Relaxed structures from a DFT study of Re on W's site beside an adatom of H in free-standing monolayer 2H-WSe2

They can include metastable forms and reference structures, such as a clean host or a free molecule. Learned potentials proposed many of the starting structures, and made any amorphous part.

A slab (HReSe72W35), relaxed in HSE06:
109
Lattice="19.7233 0 0 -9.8616 17.0809 0 0 0 19" pbc="T T F"
Se -0.011 1.938 7.197
Se 3.294 1.901 7.218
Se 6.586 1.898 7.238
Se 1.645 4.761 7.23
Se 4.938 4.752 7.238
Se -8.187 16.099 7.197
Se -4.914 16.123 7.23
Se 9.874 1.899 7.258
Se 13.162 1.897 7.274
Se 16.435 1.864 7.302
Se -1.651 4.746 7.257
Se 8.227 4.749 7.254
Se 11.514 4.745 7.267
Se 14.798 4.734 7.277
Se -3.288 7.59 7.266
Se 0 7.598 7.252
Se 3.293 7.599 7.25
Se 6.583 7.599 7.258
Se 9.867 7.596 7.267
Se 13.151 7.591 7.271
Se -4.932 10.436 7.266
Se -1.641 10.438 7.26
Se 1.651 10.444 7.26
Se 4.939 10.448 7.266
Se 8.225 10.447 7.274
Se 11.5 10.446 7.277
Se -6.576 13.276 7.257
Se -3.28 13.279 7.252
Se 0.01 13.286 7.26
Se 3.304 13.293 7.274
Se 6.597 13.31 7.311
Se 9.833 13.299 7.301
Se -1.633 16.13 7.25
Se 1.658 16.132 7.266
Se 4.965 16.137 7.311
Se 8.225 16.134 7.313
Re 0.071 0.039 8.764
W 6.574 0.001 8.901
W 9.864 0 8.918
W 13.148 0.005 8.937
W -1.633 2.844 8.915
W 1.636 2.848 8.871
W 4.934 2.847 8.89
W 8.221 2.847 8.911
W 11.51 2.846 8.929
W 14.795 2.841 8.947
W -3.281 5.693 8.929
W 0.005 5.694 8.906
W 3.289 5.691 8.902
W 6.577 5.693 8.911
W 9.865 5.694 8.924
W 13.154 5.693 8.932
W -4.928 8.541 8.93
W -1.64 8.54 8.921
W 1.647 8.54 8.915
W 4.933 8.54 8.919
W 8.222 8.543 8.929
W 11.508 8.542 8.932
W -6.571 11.39 8.929
W -3.284 11.388 8.921
W 0.003 11.388 8.921
W 3.291 11.389 8.929
W 6.58 11.381 8.937
W 9.859 11.39 8.947
W -8.214 14.241 8.916
W -4.926 14.236 8.906
W -1.641 14.234 8.915
W 1.648 14.233 8.929
W -6.575 17.071 8.871
W 4.929 14.231 8.96
W 8.213 14.272 9.009
W 6.606 17.055 9.009
Se 0.008 1.827 10.508
Se 3.279 1.891 10.532
Se -8.273 16.171 10.508
Se 6.567 1.898 10.562
Se 9.856 1.898 10.58
Se 13.145 1.9 10.603
Se 16.457 1.919 10.612
Se -1.625 4.742 10.578
Se 1.645 4.725 10.557
Se 4.928 4.735 10.562
Se 8.215 4.741 10.576
Se 11.505 4.745 10.589
Se 14.799 4.749 10.597
Se -3.279 7.593 10.589
Se 0.007 7.586 10.576
Se 3.288 7.581 10.572
Se 6.573 7.584 10.58
Se 9.863 7.589 10.589
Se 13.153 7.592 10.593
Se -4.924 10.442 10.589
Se -1.64 10.439 10.582
Se 1.644 10.433 10.582
Se 4.928 10.428 10.59
Se 8.219 10.431 10.603
Se 11.514 10.44 10.596
Se -6.566 13.3 10.577
Se -3.287 13.291 10.575
Se -0.003 13.285 10.582
Se 3.276 13.277 10.604
Se 6.562 13.256 10.615
Se 9.892 13.29 10.613
Se -4.945 16.141 10.556
Se -1.651 16.135 10.572
Se 1.634 16.132 10.59
Se 4.901 16.133 10.616
Se 8.103 16.064 10.867
H 7.043 15.45 11.803

A slab (HReSe72W35, charge -1, net moment 1 μB), relaxed in HSE06:
109
Lattice="19.7233 0 0 -9.8616 17.0809 0 0 0 19" pbc="T T F"
Se 0.003 2.054 7.166
Se 3.286 1.902 7.279
Se 6.582 1.892 7.302
Se 9.88 1.891 7.321
Se 13.18 1.886 7.341
Se 8.231 4.738 7.313
Se 11.522 4.733 7.327
Se 14.807 4.729 7.329
Se -1.652 4.778 7.305
Se 1.657 4.803 7.273
Se 4.94 4.751 7.292
Se -3.289 7.605 7.319
Se 0 7.624 7.299
Se 3.294 7.615 7.301
Se 6.582 7.59 7.315
Se 9.871 7.582 7.326
Se 13.157 7.582 7.329
Se -4.935 10.441 7.327
Se 4.936 10.444 7.323
Se 8.219 10.425 7.337
Se 11.505 10.428 7.34
Se -1.644 10.453 7.318
Se 1.649 10.458 7.317
Se -6.582 13.274 7.315
Se -3.29 13.288 7.32
Se 0.008 13.295 7.322
Se 3.308 13.297 7.343
Se -8.235 16.096 7.3
Se -4.936 16.126 7.297
Se -1.638 16.132 7.317
Se 1.666 16.131 7.333
Se 16.46 1.85 7.361
Se 6.587 13.285 7.358
Se 9.832 13.252 7.361
Se 4.987 16.13 7.375
Se 8.297 16.116 7.467
Re 0.108 0.261 8.818
W -1.587 2.869 8.948
W 1.624 2.897 8.914
W 4.929 2.851 8.946
W -6.592 17.071 8.937
W 8.223 2.838 8.971
W 11.52 2.837 8.989
W 14.82 2.842 9.002
W -3.285 5.71 8.98
W 0.011 5.726 8.951
W 3.297 5.712 8.952
W 6.577 5.686 8.966
W 9.871 5.683 8.982
W 13.164 5.683 8.989
W -4.925 8.543 8.987
W 4.933 8.539 8.974
W 8.221 8.522 8.987
W 11.514 8.524 8.991
W -1.64 8.554 8.975
W 1.646 8.553 8.968
W -6.57 11.391 8.993
W -3.288 11.392 8.982
W 0.001 11.397 8.98
W 3.291 11.387 8.989
W 6.566 11.37 8.999
W 9.859 11.357 9.011
W -4.941 14.24 8.974
W -1.643 14.237 8.979
W 1.647 14.234 8.993
W 4.943 14.223 9.027
W 11.488 14.165 8.989
W -3.297 17.078 8.966
W 0.006 17.078 8.983
W 3.303 17.074 9.004
W 8.208 14.148 9.078
W 6.616 17.043 9.074
Se 0.028 1.931 10.613
Se 3.263 1.904 10.581
Se 6.56 1.898 10.619
Se 9.862 1.894 10.641
Se 4.925 4.737 10.616
Se 8.217 4.733 10.632
Se 11.514 4.736 10.646
Se -1.62 4.762 10.615
Se 1.651 4.763 10.604
Se -3.275 7.602 10.644
Se 0.007 7.603 10.629
Se 3.287 7.592 10.627
Se 6.57 7.573 10.635
Se 9.866 7.574 10.648
Se 13.161 7.581 10.649
Se -4.926 10.442 10.649
Se -1.642 10.447 10.64
Se 1.641 10.439 10.64
Se -3.294 13.296 10.636
Se -0.005 13.289 10.646
Se -4.967 16.147 10.622
Se -1.655 16.137 10.635
Se -8.319 16.156 10.553
Se 13.167 1.896 10.658
Se 16.495 1.92 10.657
Se 14.813 4.746 10.652
Se 4.922 10.417 10.65
Se 8.21 10.404 10.661
Se 11.52 10.415 10.657
Se 6.544 13.22 10.702
Se 9.889 13.23 10.693
Se -6.568 13.292 10.655
Se 3.278 13.276 10.662
Se 1.642 16.131 10.653
Se 4.925 16.126 10.687
Se 8.159 16.038 10.884
H 7.12 15.417 11.834

A slab (HReSe72W35, charge -1, net moment 1 μB), relaxed in HSE06:
109
Lattice="19.7233 0 0 -9.8616 17.0809 0 0 0 19" pbc="T T F"
Se -0.012 1.936 7.207
Se 3.294 1.901 7.216
Se 6.584 1.897 7.242
Se 1.642 4.762 7.23
Se 4.935 4.753 7.242
Se -8.192 16.102 7.208
Se -4.917 16.122 7.23
Se 9.871 1.899 7.26
Se 13.158 1.895 7.278
Se 16.432 1.865 7.3
Se -1.654 4.747 7.257
Se 8.224 4.748 7.254
Se 11.511 4.745 7.269
Se 14.795 4.735 7.278
Se -3.29 7.591 7.268
Se -0.003 7.599 7.253
Se 3.289 7.599 7.253
Se 6.58 7.599 7.26
Se 9.865 7.596 7.269
Se 13.148 7.591 7.271
Se -4.933 10.436 7.268
Se -1.644 10.438 7.26
Se 1.648 10.444 7.263
Se 4.934 10.447 7.266
Se 8.221 10.447 7.278
Se 11.498 10.445 7.279
Se -6.578 13.275 7.257
Se -3.282 13.279 7.254
Se 0.008 13.286 7.263
Se 3.3 13.292 7.277
Se 6.594 13.308 7.314
Se 9.831 13.297 7.3
Se -1.636 16.13 7.253
Se 1.653 16.13 7.267
Se 4.961 16.137 7.315
Se 8.218 16.131 7.317
Re 0.056 0.034 8.768
W 9.863 0 8.918
W 13.14 0.001 8.936
W -1.644 2.848 8.913
W 4.929 2.846 8.889
W 8.22 2.848 8.91
W 11.507 2.847 8.927
W 14.795 2.841 8.945
W 1.644 2.852 8.869
W -3.284 5.693 8.928
W 0.003 5.696 8.905
W 3.283 5.69 8.901
W 6.576 5.694 8.91
W 9.861 5.693 8.922
W 13.151 5.695 8.931
W -4.931 8.54 8.929
W -1.642 8.542 8.92
W 1.643 8.541 8.914
W 4.931 8.542 8.918
W 8.219 8.541 8.927
W 11.507 8.541 8.931
W -6.573 11.39 8.928
W -3.285 11.388 8.92
W -0.002 11.386 8.92
W 3.289 11.388 8.929
W 6.571 11.379 8.936
W 9.858 11.392 8.946
W -8.218 14.232 8.913
W -4.928 14.236 8.905
W -1.644 14.233 8.914
W 1.646 14.235 8.929
W -6.569 17.079 8.869
W -3.292 17.079 8.901
W 4.925 14.23 8.96
W 8.214 14.267 9.007
W 6.602 17.06 9.007
Se 0.006 1.833 10.501
Se 3.278 1.893 10.532
Se -8.272 16.17 10.501
Se 6.565 1.897 10.557
Se 9.854 1.898 10.576
Se 13.141 1.898 10.597
Se 16.453 1.921 10.611
Se -1.628 4.742 10.573
Se 1.642 4.726 10.554
Se 4.926 4.737 10.557
Se 8.212 4.741 10.573
Se 11.503 4.745 10.585
Se 14.796 4.75 10.592
Se -3.281 7.593 10.585
Se 0.004 7.587 10.572
Se 3.284 7.581 10.568
Se 6.571 7.584 10.576
Se 9.861 7.589 10.585
Se 13.15 7.592 10.59
Se -4.926 10.443 10.585
Se -1.643 10.438 10.58
Se 1.641 10.433 10.579
Se 4.923 10.427 10.589
Se 8.214 10.431 10.597
Se 11.512 10.438 10.592
Se -6.569 13.299 10.574
Se -3.289 13.291 10.572
Se -0.006 13.285 10.579
Se 3.272 13.276 10.601
Se 6.561 13.257 10.612
Se 9.89 13.287 10.612
Se -4.948 16.14 10.554
Se -1.654 16.134 10.568
Se 1.631 16.131 10.589
Se 4.9 16.134 10.612
Se 8.105 16.066 10.853
H 7.036 15.448 11.793

A slab (HReSe72W35, charge -2), relaxed in HSE06:
109
Lattice="19.7233 0 0 -9.8616 17.0809 0 0 0 19" pbc="T T F"
Se -0.021 2.107 7.133
Se 3.261 1.895 7.329
Se 4.932 4.744 7.327
Se 1.654 4.825 7.3
Se -0.008 7.64 7.331
Se 3.29 7.629 7.331
Se 16.469 1.841 7.417
Se 6.567 1.882 7.351
Se 9.875 1.885 7.372
Se 13.185 1.881 7.398
Se 8.226 4.727 7.358
Se 11.52 4.723 7.375
Se 14.806 4.723 7.374
Se -1.661 4.789 7.35
Se -3.294 7.611 7.36
Se 6.575 7.584 7.353
Se 9.868 7.571 7.368
Se 13.156 7.573 7.375
Se -4.94 10.439 7.375
Se 4.93 10.448 7.36
Se 8.207 10.412 7.379
Se 11.504 10.414 7.387
Se -1.651 10.463 7.362
Se 1.643 10.469 7.358
Se 9.828 13.222 7.407
Se -6.579 13.265 7.352
Se -3.301 13.294 7.375
Se 0.003 13.302 7.37
Se 3.31 13.304 7.394
Se 6.589 13.286 7.403
Se -8.258 16.068 7.372
Se -4.958 16.127 7.353
Se -1.647 16.131 7.37
Se 1.667 16.133 7.386
Se 5 16.128 7.426
Se 8.381 16.148 7.61
Re 0.218 0.41 8.881
W 1.563 2.92 8.933
W 8.212 2.83 9.017
W 11.517 2.831 9.04
W -1.561 2.87 8.983
W 4.916 2.852 8.986
W -3.296 5.72 9.023
W 0.011 5.747 8.981
W 3.299 5.73 8.982
W 6.567 5.68 9.004
W 9.867 5.675 9.025
W 13.163 5.675 9.035
W -4.928 8.54 9.032
W 4.925 8.543 9.01
W 8.214 8.509 9.026
W 11.51 8.509 9.035
W -1.644 8.562 9.015
W 1.64 8.563 9.003
W -6.572 11.391 9.04
W -3.294 11.392 9.03
W -0.004 11.404 9.024
W 3.289 11.387 9.031
W 6.554 11.366 9.042
W 11.484 14.1 9.042
W -4.956 14.239 9.028
W -1.648 14.238 9.03
W 1.644 14.235 9.043
W -6.624 17.041 8.995
W -3.309 17.074 9.019
W 0.002 17.074 9.035
W 14.827 2.845 9.053
W 9.85 11.333 9.055
W 8.216 14.106 9.13
W 4.95 14.224 9.079
W 6.613 17.042 9.131
W 3.31 17.066 9.058
Se 3.232 1.913 10.614
Se -1.617 4.774 10.644
Se 1.65 4.78 10.627
Se -8.369 16.11 10.591
Se 6.539 1.897 10.664
Se 9.854 1.891 10.689
Se 13.172 1.894 10.705
Se 16.514 1.921 10.704
Se 0.036 1.994 10.715
Se 4.912 4.737 10.651
Se 8.205 4.729 10.672
Se 11.51 4.731 10.692
Se 14.815 4.746 10.701
Se -3.276 7.608 10.689
Se 0.005 7.612 10.666
Se 3.28 7.601 10.662
Se 6.558 7.567 10.671
Se 9.859 7.564 10.689
Se 13.159 7.574 10.693
Se -4.93 10.437 10.695
Se 1.637 10.442 10.68
Se 4.914 10.413 10.693
Se 8.196 10.386 10.702
Se 11.517 10.398 10.7
Se -1.645 10.45 10.684
Se 9.884 13.187 10.747
Se -6.568 13.278 10.721
Se -3.303 13.297 10.684
Se -0.009 13.29 10.695
Se 3.278 13.275 10.707
Se -4.989 16.148 10.68
Se -1.664 16.136 10.686
Se 1.642 16.13 10.704
Se 4.932 16.121 10.746
Se 6.541 13.205 10.757
Se 8.201 16.032 10.906
H 7.165 15.436 11.867

A slab (HReSe72W35, charge +2), relaxed in rev-vdW-DF2:
109
Lattice="19.8263 0 0 -9.9132 17.1701 0 0 0 19" pbc="T T F"
Se 3.308 1.907 7.733
Se 6.611 1.91 7.727
Se 9.913 1.91 7.729
Se 13.215 1.907 7.739
Se 16.519 1.907 7.745
Se -1.651 4.767 7.733
Se 1.653 4.77 7.728
Se 4.961 4.77 7.728
Se 8.262 4.77 7.73
Se 11.563 4.77 7.73
Se 14.867 4.769 7.731
Se -3.306 7.631 7.73
Se 0.002 7.633 7.73
Se 3.309 7.631 7.734
Se 6.614 7.632 7.739
Se 9.909 7.632 7.739
Se 13.214 7.631 7.732
Se -4.962 10.496 7.736
Se -1.652 10.496 7.731
Se 1.659 10.497 7.74
Se 11.56 10.493 7.748
Se -6.616 13.361 7.747
Se -3.306 13.358 7.731
Se 0.002 13.359 7.734
Se -4.959 16.218 7.733
Se -1.653 16.221 7.73
Se 1.655 16.221 7.74
Se 0.002 1.892 7.759
Se 4.966 10.496 7.756
Se 8.261 10.496 7.765
Se 3.312 13.361 7.757
Se 6.611 13.355 7.802
Se 9.901 13.357 7.793
Se -8.276 16.225 7.765
Se 4.959 16.213 7.761
Se 8.269 16.213 7.81
Re 0.014 0.009 9.444
W 3.306 0.003 9.425
W 6.606 0.007 9.413
W 9.911 0.007 9.416
W 13.216 0.006 9.432
W 16.509 0.015 9.448
W -1.651 2.864 9.424
W 1.658 2.866 9.418
W 4.96 2.863 9.413
W 8.261 2.863 9.413
W 11.561 2.864 9.416
W 14.865 2.867 9.421
W 0.002 5.723 9.413
W 3.307 5.717 9.413
W 6.611 5.72 9.416
W 9.912 5.72 9.416
W 13.215 5.723 9.414
W 16.52 5.721 9.413
W -1.653 8.585 9.412
W 1.654 8.583 9.416
W 4.959 8.574 9.425
W 8.262 8.579 9.434
W 11.565 8.579 9.423
W 14.867 8.584 9.414
W -3.305 11.45 9.414
W -0.001 11.45 9.416
W 3.305 11.446 9.433
W 13.215 11.447 9.426
W -8.252 14.322 9.446
W -4.953 14.314 9.419
W -1.654 14.314 9.414
W 1.645 14.316 9.425
W 6.611 11.428 9.461
W 9.919 11.431 9.452
W 4.944 14.321 9.46
W 8.259 14.302 9.502
Se 0.012 1.921 11.097
Se 3.314 1.917 11.102
Se 6.612 1.911 11.098
Se 9.909 1.912 11.099
Se 13.208 1.921 11.106
Se 16.513 1.937 11.116
Se -1.65 4.779 11.1
Se 1.654 4.775 11.099
Se 4.959 4.768 11.098
Se 8.262 4.766 11.099
Se 11.564 4.77 11.1
Se 14.866 4.777 11.1
Se -3.304 7.631 11.095
Se -0.002 7.632 11.096
Se 3.3 7.621 11.1
Se 6.608 7.616 11.109
Se 9.918 7.618 11.108
Se 13.222 7.625 11.101
Se -4.95 10.49 11.1
Se -1.654 10.492 11.096
Se 1.643 10.488 11.104
Se 4.935 10.46 11.124
Se 8.269 10.465 11.137
Se 11.585 10.47 11.119
Se -6.582 13.355 11.113
Se -3.299 13.356 11.099
Se -0.011 13.356 11.101
Se 3.266 13.353 11.123
Se -8.254 16.239 11.113
Se -4.948 16.22 11.104
Se -1.655 16.221 11.097
Se 1.639 16.225 11.107
Se 4.938 16.237 11.136
Se 8.275 16.316 11.12
Se 6.457 13.268 11.197
Se 10.005 13.305 11.151
H 8.041 14.087 11.273

A slab (HReSe72W35, charge +1, net moment 1 μB), relaxed in rev-vdW-DF2:
109
Lattice="19.8263 0 0 -9.9132 17.1701 0 0 0 19" pbc="T T F"
Se 0.003 1.919 7.21
Se 3.312 1.912 7.214
Se 6.618 1.91 7.221
Se 9.921 1.91 7.233
Se 13.224 1.908 7.249
Se -1.656 4.759 7.243
Se 1.654 4.779 7.219
Se 4.963 4.776 7.22
Se 8.268 4.773 7.23
Se 11.57 4.77 7.24
Se 14.871 4.761 7.249
Se -3.308 7.626 7.241
Se -0.002 7.632 7.232
Se 3.307 7.635 7.23
Se 6.615 7.636 7.234
Se 9.916 7.634 7.24
Se 13.217 7.631 7.244
Se -4.962 10.492 7.241
Se -1.654 10.492 7.237
Se 1.655 10.496 7.238
Se 4.96 10.498 7.242
Se 8.265 10.498 7.249
Se 11.559 10.498 7.249
Se -6.62 13.356 7.243
Se -3.305 13.352 7.232
Se 0.004 13.356 7.238
Se -8.25 16.214 7.21
Se -4.947 16.213 7.219
Se -1.647 16.216 7.23
Se 1.659 16.217 7.242
Se 16.518 1.881 7.271
Se 3.313 13.36 7.25
Se 6.619 13.367 7.277
Se 9.889 13.365 7.27
Se 4.973 16.218 7.277
Se 8.268 16.22 7.312
Re 0.055 0.032 8.848
W 3.31 -0.001 8.895
W 6.608 0.004 8.905
W 9.913 0.003 8.916
W 13.21 0.006 8.933
W -1.643 2.842 8.926
W 1.654 2.866 8.895
W 4.962 2.865 8.899
W 8.263 2.864 8.91
W 11.566 2.864 8.924
W 14.871 2.858 8.94
W 0.005 5.721 8.912
W 3.308 5.72 8.905
W 6.612 5.724 8.91
W 9.915 5.724 8.919
W 13.218 5.722 8.926
W 16.522 5.718 8.926
W -4.958 8.585 8.924
W -1.653 8.582 8.918
W 1.653 8.582 8.914
W 4.959 8.583 8.916
W 8.264 8.584 8.924
W 11.564 8.586 8.926
W -3.307 11.447 8.918
W -0.001 11.446 8.918
W 3.306 11.447 8.926
W 6.61 11.437 8.933
W 9.911 11.45 8.94
W 13.214 11.449 8.926
W -4.957 14.314 8.912
W -1.654 14.31 8.914
W 1.653 14.309 8.926
W 11.553 14.326 8.926
W 4.952 14.306 8.951
W 8.258 14.315 8.987
W 6.613 17.163 8.988
Se 0.017 1.877 10.567
Se 3.31 1.911 10.575
Se 6.608 1.911 10.587
Se 9.907 1.91 10.599
Se 13.208 1.913 10.617
Se 16.526 1.926 10.633
Se -1.64 4.764 10.599
Se 1.658 4.765 10.588
Se 4.959 4.767 10.587
Se 8.259 4.768 10.595
Se 11.562 4.771 10.606
Se 14.87 4.775 10.613
Se -3.301 7.63 10.605
Se 0.002 7.627 10.596
Se 3.305 7.624 10.593
Se 6.608 7.625 10.599
Se 9.913 7.627 10.606
Se 13.218 7.631 10.608
Se -4.955 10.495 10.605
Se -1.654 10.492 10.599
Se 1.649 10.487 10.6
Se 4.951 10.481 10.607
Se 8.261 10.482 10.616
Se 11.57 10.49 10.613
Se 3.29 13.346 10.619
Se 6.592 13.327 10.63
Se 9.931 13.349 10.634
Se -6.607 13.367 10.599
Se -3.306 13.358 10.596
Se -0.007 13.354 10.6
Se -8.279 16.246 10.567
Se -4.957 16.223 10.589
Se -1.658 16.22 10.593
Se 1.639 16.217 10.607
Se 4.924 16.215 10.631
Se 8.18 16.169 10.789
H 7.136 15.564 11.79

A slab (HReSe72W35), relaxed in rev-vdW-DF2:
109
Lattice="19.8263 0 0 -9.9132 17.1701 0 0 0 19" pbc="T T F"
Se -0.009 1.938 7.17
Se 3.31 1.911 7.188
Se 6.617 1.909 7.206
Se 9.922 1.909 7.224
Se 13.228 1.907 7.238
Se -1.66 4.768 7.222
Se 1.652 4.782 7.199
Se 4.961 4.776 7.206
Se 8.268 4.773 7.219
Se 11.571 4.77 7.232
Se 14.873 4.758 7.241
Se -3.308 7.63 7.23
Se -0.002 7.636 7.218
Se 3.307 7.637 7.217
Se 6.614 7.639 7.224
Se 9.916 7.636 7.231
Se 13.217 7.631 7.234
Se -4.96 10.491 7.23
Se -1.652 10.493 7.225
Se 1.657 10.498 7.227
Se 4.961 10.502 7.231
Se 8.265 10.503 7.238
Se 11.557 10.502 7.241
Se -6.615 13.349 7.222
Se -3.301 13.35 7.218
Se 0.008 13.356 7.226
Se 3.319 13.363 7.241
Se -8.24 16.194 7.171
Se -4.945 16.209 7.198
Se -1.645 16.215 7.217
Se 1.663 16.216 7.231
Se 16.52 1.875 7.265
Se 6.628 13.379 7.276
Se 9.883 13.369 7.264
Se 4.988 16.221 7.276
Se 8.263 16.218 7.272
Re 0.052 0.032 8.771
W 6.606 0.001 8.889
W 9.913 0 8.904
W 13.213 0.005 8.921
W -1.641 2.856 8.9
W 1.644 2.861 8.862
W 4.958 2.863 8.879
W 8.262 2.862 8.897
W 11.569 2.861 8.913
W 14.87 2.856 8.93
W -3.301 5.722 8.913
W 0.002 5.723 8.893
W 3.304 5.72 8.889
W 6.609 5.723 8.897
W 9.914 5.724 8.908
W 13.22 5.723 8.916
W -4.956 8.586 8.914
W -1.651 8.585 8.906
W 1.652 8.584 8.9
W 4.956 8.585 8.904
W 8.262 8.588 8.913
W 11.566 8.587 8.916
W -3.304 11.447 8.905
W 0 11.447 8.906
W 3.306 11.449 8.915
W 6.61 11.44 8.921
W -6.608 11.45 8.913
W 9.908 11.451 8.93
W -8.261 14.32 8.901
W -4.955 14.311 8.892
W -1.652 14.309 8.9
W 1.655 14.308 8.915
W 4.953 14.307 8.946
W -6.612 17.163 8.862
W 8.254 14.353 8.993
W 6.644 17.142 8.993
Se 0.003 1.844 10.524
Se 3.296 1.903 10.543
Se -8.314 16.252 10.523
Se 6.601 1.909 10.569
Se 9.907 1.908 10.585
Se 13.212 1.909 10.606
Se 16.539 1.927 10.616
Se -1.638 4.765 10.582
Se 1.651 4.751 10.564
Se 4.953 4.762 10.57
Se 8.256 4.767 10.581
Se 11.563 4.77 10.593
Se 14.874 4.773 10.6
Se -3.299 7.632 10.593
Se 0.003 7.625 10.581
Se 3.302 7.621 10.578
Se 6.606 7.625 10.585
Se 9.912 7.629 10.593
Se 13.219 7.632 10.596
Se -4.953 10.497 10.593
Se -1.652 10.493 10.587
Se 1.649 10.487 10.587
Se 4.95 10.483 10.596
Se 8.259 10.487 10.607
Se 11.571 10.495 10.599
Se 3.291 13.347 10.61
Se 6.596 13.328 10.621
Se -6.605 13.37 10.581
Se -3.307 13.361 10.58
Se -0.006 13.355 10.587
Se 9.938 13.359 10.617
Se -4.972 16.224 10.565
Se -1.661 16.219 10.578
Se 1.641 16.216 10.595
Se 4.927 16.219 10.621
Se 8.153 16.154 10.859
H 7.064 15.521 11.83

A slab (HReSe72W35, charge -1, net moment 1 μB), relaxed in rev-vdW-DF2:
109
Lattice="19.8263 0 0 -9.9132 17.1701 0 0 0 19" pbc="T T F"
Se 3.306 1.909 7.233
Se -0.005 1.995 7.151
Se 1.657 4.792 7.24
Se 4.959 4.775 7.249
Se -8.252 16.188 7.229
Se -4.953 16.21 7.245
Se 6.613 1.905 7.252
Se 9.926 1.905 7.271
Se 13.237 1.904 7.285
Se 16.534 1.867 7.309
Se -1.66 4.777 7.264
Se 8.271 4.769 7.267
Se 11.577 4.764 7.277
Se 14.879 4.755 7.281
Se -3.308 7.636 7.272
Se -0.002 7.644 7.257
Se 3.306 7.646 7.254
Se 6.613 7.634 7.267
Se 9.918 7.632 7.272
Se 13.221 7.627 7.279
Se -4.965 10.496 7.28
Se -1.652 10.499 7.272
Se 1.656 10.503 7.27
Se 4.959 10.5 7.271
Se 8.263 10.494 7.282
Se 11.559 10.493 7.286
Se -6.616 13.355 7.262
Se -3.304 13.353 7.268
Se 0.006 13.36 7.269
Se 3.32 13.364 7.289
Se 6.619 13.368 7.302
Se 9.885 13.352 7.306
Se -1.646 16.216 7.266
Se 1.668 16.214 7.28
Se 4.997 16.217 7.319
Se 8.313 16.219 7.375
Re 0.101 0.165 8.815
W 6.6 0.001 8.936
W -1.608 2.856 8.932
W 1.622 2.863 8.898
W 4.954 2.862 8.921
W 8.261 2.855 8.942
W 0.006 5.734 8.93
W 3.307 5.737 8.929
W 6.608 5.72 8.939
W -1.651 8.586 8.948
W 1.653 8.587 8.942
W 4.953 8.585 8.945
W -4.963 14.313 8.941
W -1.651 14.309 8.948
W -6.618 17.159 8.908
W 13.223 0.002 8.967
W 11.574 2.857 8.958
W 14.883 2.856 8.972
W -3.304 5.73 8.954
W 9.92 5.725 8.952
W 13.225 5.718 8.959
W -4.955 8.584 8.958
W 8.263 8.579 8.954
W 11.566 8.576 8.959
W -3.306 11.45 8.952
W 3.307 11.445 8.957
W 6.601 11.443 8.962
W 9.909 11.439 8.974
W -6.614 11.463 8.959
W 0.002 11.457 8.951
W 1.652 14.304 8.961
W 4.963 14.302 8.991
W 8.245 14.279 9.032
W 11.558 14.284 8.952
W 6.641 17.137 9.037
W 0.004 17.168 8.951
Se 0.011 1.894 10.612
Se 3.289 1.905 10.583
Se 6.595 1.908 10.614
Se 9.91 1.906 10.629
Se 13.224 1.909 10.649
Se -1.633 4.768 10.614
Se 1.655 4.758 10.599
Se 4.949 4.763 10.609
Se 8.258 4.764 10.621
Se 11.569 4.766 10.636
Se 14.881 4.771 10.644
Se -3.298 7.636 10.637
Se 0.005 7.63 10.622
Se 3.302 7.629 10.623
Se 6.604 7.622 10.624
Se 9.913 7.626 10.638
Se 13.223 7.627 10.638
Se -4.958 10.499 10.634
Se -1.651 10.496 10.629
Se 1.65 10.489 10.63
Se 4.95 10.48 10.639
Se 8.254 10.478 10.646
Se 11.571 10.484 10.643
Se -6.606 13.373 10.639
Se -3.31 13.362 10.626
Se -0.007 13.357 10.637
Se -8.321 16.241 10.569
Se -4.983 16.227 10.614
Se -1.663 16.22 10.624
Se 1.647 16.214 10.64
Se 16.56 1.923 10.652
Se 3.295 13.346 10.65
Se 6.587 13.315 10.679
Se 9.933 13.336 10.667
Se 4.942 16.214 10.67
Se 8.195 16.151 10.867
H 7.115 15.51 11.849
